Relaxed structures: Pa-3 ZnSe2(110) on F-43m AlSb(110)

1 cell of ZnSe2(110) on 2 of AlSb(110), with [001] along [001]; the film is strained by −1.8% and −1.8% in the plane and +1.5% along its normal. The learned potential PET-MAD placed the film on the substrate, for up to three pairs of terminations. DFT then relaxed up to 6 Å on each side of the interface, with the rest of the substrate held and the rest of the film rigid, and the same atoms of each slab alone.

The interface (22 Al, 22 Sb, 40 Se and 20 Zn atoms), relaxed in r2SCAN+rVV10:
104
Lattice="0 6.1652 0 -8.7189 0 0 0 0 60.48" pbc="T T F"
Sb -6.543 1.735 7.45
Sb -2.184 1.735 7.45
Al -4.366 0.486 8.26
Al -0.007 0.486 8.26
Al -6.537 3.056 9.778
Al -2.177 3.056 9.778
Sb -8.717 4.606 9.916
Sb -4.357 4.606 9.916
Sb -6.538 1.57 12.031
Sb -2.178 1.57 12.031
Al -4.36 0.02 12.076
Al -0.001 0.02 12.076
Al -6.539 3.083 14.233
Al -2.18 3.083 14.233
Sb -4.359 4.624 14.233
Sb 0 4.624 14.233
Al -4.359 0 16.413
Al 0 0 16.413
Sb -6.539 1.541 16.413
Sb -2.18 1.541 16.413
Al -6.539 3.083 18.593
Al -2.18 3.083 18.593
Sb -4.359 4.624 18.593
Sb 0 4.624 18.593
Al -4.359 0 20.772
Al 0 0 20.772
Sb -6.539 1.541 20.772
Sb -2.18 1.541 20.772
Al -6.539 3.083 22.952
Al -2.18 3.083 22.952
Sb -4.359 4.624 22.952
Sb 0 4.624 22.952
Al -8.708 0.027 25.11
Sb -6.519 1.538 25.118
Sb -2.187 1.527 25.115
Al -4.356 6.141 25.144
Al -6.541 3.085 27.287
Al -2.135 3.096 27.26
Sb -8.702 4.617 27.253
Sb -4.342 4.58 27.323
Al -4.285 0.122 29.351
Sb -6.577 1.48 29.386
Sb -2.067 1.547 29.397
Al -8.713 5.988 29.519
Se -7.113 4.525 30.922
Se -1.48 4.809 31.55
Se -3.796 5.488 31.636
Zn -2.359 2.45 31.804
Zn -6.741 2.207 31.911
Se -6.967 5.997 32.814
Se -4.61 2.887 33.04
Se -1.365 1.552 33.937
Zn -0.433 5.291 33.949
Se -8.143 2.881 34.033
Zn -4.867 5.229 34.126
Se -4.723 1.458 34.971
Se -2.582 4.585 35.276
Zn -6.93 2.126 36.248
Zn -2.589 2.18 36.26
Se -6.006 4.557 36.295
Se -7.929 5.921 36.277
Se -2.575 5.931 37.223
Se -0.393 2.848 37.536
Se -5.722 1.497 38.505
Se -3.795 2.848 38.506
Zn -4.759 5.255 38.506
Zn -0.401 5.255 38.505
Se -0.406 1.495 39.474
Se -6.946 4.578 39.791
Zn -6.939 2.172 40.759
Zn -2.578 2.171 40.758
Se -1.617 4.591 40.756
Se -3.547 5.919 40.761
Se -6.935 5.931 41.728
Se -4.753 2.848 42.041
Se -1.363 1.497 43.01
Se -8.154 2.848 43.011
Zn -4.76 5.255 43.01
Zn -0.4 5.255 43.011
Se -4.766 1.495 43.979
Se -2.586 4.578 44.296
Zn -6.937 2.171 45.263
Zn -2.58 2.172 45.264
Se -5.976 4.591 45.261
Se -7.907 5.919 45.266
Se -2.575 5.931 46.234
Se -0.393 2.848 46.546
Se -5.722 1.497 47.515
Se -3.795 2.848 47.516
Zn -4.759 5.255 47.516
Zn -0.401 5.255 47.516
Se -0.388 1.504 48.498
Se -6.936 4.577 48.737
Se -1.651 4.513 49.701
Se -3.529 5.923 49.665
Zn -6.968 2.33 49.913
Zn -2.499 2.096 49.994
Se -6.866 5.982 50.65
Se -4.677 2.776 51.303
Zn -0.331 5.341 51.601
Zn -4.729 5.322 51.742
Se -8.187 2.967 52.11
Se -1.291 1.416 52.185
Se -4.789 1.174 53.085

The strained slab of Pa-3 ZnSe2(110) alone (40 Se and 20 Zn atoms), relaxed in r2SCAN+rVV10:
60
Lattice="0 6.1652 0 -8.7189 0 0 0 0 35.84" pbc="T T F"
Se -6.961 4.271 6.709
Se -1.657 4.483 7.572
Se -3.496 6.032 7.665
Zn -6.966 2.26 8.075
Zn -2.619 2.247 8.216
Se -7.005 5.881 8.496
Se -4.801 2.89 9.139
Zn -0.462 5.162 9.767
Zn -4.671 5.416 9.868
Se -1.317 1.428 10.108
Se -8.148 2.828 10.161
Se -4.741 1.493 11.053
Se -2.563 4.58 11.296
Se -5.934 4.604 12.249
Zn -2.571 2.189 12.333
Se -7.899 5.896 12.255
Zn -6.901 2.141 12.371
Se -2.555 5.926 13.249
Se -0.372 2.843 13.562
Se -5.701 1.492 14.531
Se -3.774 2.842 14.531
Zn -0.38 5.25 14.531
Zn -4.739 5.25 14.531
Se -0.386 1.489 15.5
Se -6.925 4.573 15.816
Zn -6.919 2.167 16.785
Zn -2.557 2.165 16.784
Se -1.596 4.586 16.782
Se -3.527 5.914 16.787
Se -6.914 5.926 17.754
Se -4.732 2.843 18.067
Se -1.342 1.492 19.036
Se -8.134 2.842 19.037
Zn -4.739 5.25 19.036
Zn -0.379 5.25 19.037
Se -4.745 1.489 20.005
Se -2.566 4.573 20.321
Zn -6.917 2.165 21.289
Zn -2.559 2.167 21.29
Se -5.956 4.586 21.287
Se -7.886 5.914 21.292
Se -2.555 5.926 22.259
Se -0.372 2.843 22.572
Se -5.701 1.492 23.541
Se -3.774 2.842 23.542
Zn -0.38 5.25 23.541
Zn -4.739 5.25 23.542
Se -0.367 1.498 24.523
Se -6.915 4.572 24.762
Se -1.631 4.508 25.727
Se -3.508 5.918 25.691
Zn -6.947 2.325 25.939
Zn -2.479 2.091 26.02
Se -6.846 5.977 26.675
Se -4.656 2.771 27.328
Zn -0.31 5.335 27.627
Zn -4.708 5.317 27.768
Se -8.167 2.961 28.135
Se -1.271 1.411 28.211
Se -4.768 1.169 29.111
